Relaxed surfaces of LiNTiO (P-3m1)

Miller indices refer to the conventional cell with roughly a = 3.0 Å, c = 9.4 Å. A slab's termination, or an adsorbate's site, needn't be the most stable one. Unless it was free, the lattice is the bulk crystal's, which may come from another functional.

A (0001) slab (4 Li, 4 N, 4 O and 4 Ti atoms), relaxed in r2SCAN+rVV10:
16
Lattice="3.0216 0 0 -1.5108 2.6168 0 0 0 31.8125" pbc="T T F"
O 0 1.745 7.347
Ti 0 0 8.248
N 1.511 0.872 9.425
Li 0 1.745 10.274
Li 1.511 0.872 11.667
N 0 1.745 12.515
Ti 0 0 13.693
O 1.511 0.872 14.593
O 0 1.745 17.219
Ti 0 0 18.12
N 1.511 0.872 19.297
Li 0 1.745 20.145
Li 1.511 0.872 21.539
N 0 1.745 22.387
Ti 0 0 23.565
O 1.511 0.872 24.466

A (0001) slab (6 Li, 6 N, 6 O and 6 Ti atoms), relaxed in r2SCAN+rVV10 with the first 8 atoms held:
24
Lattice="3.0216 0 0 -1.5108 2.6168 0 0 0 41.6789" pbc="T T F"
O 0 1.745 17.216
Ti 0 0 18.117
N 1.511 0.872 19.295
Li 0 1.745 20.143
Li 1.511 0.872 21.536
N 0 1.745 22.384
Ti 0 0 23.562
O 1.511 0.872 24.463
O 0 1.745 7.347
Ti 0 0 8.248
N 1.511 0.872 9.425
Li 0 1.745 10.274
Li 1.511 0.872 11.667
N 0 1.745 12.515
Ti 0 0 13.693
O 1.511 0.872 14.593
O 0 1.745 27.086
Ti 0 0 27.986
N 1.511 0.872 29.163
Li 0 1.745 30.012
Li 1.511 0.872 31.405
N 0 1.745 32.254
Ti 0 0 33.431
O 1.511 0.872 34.332
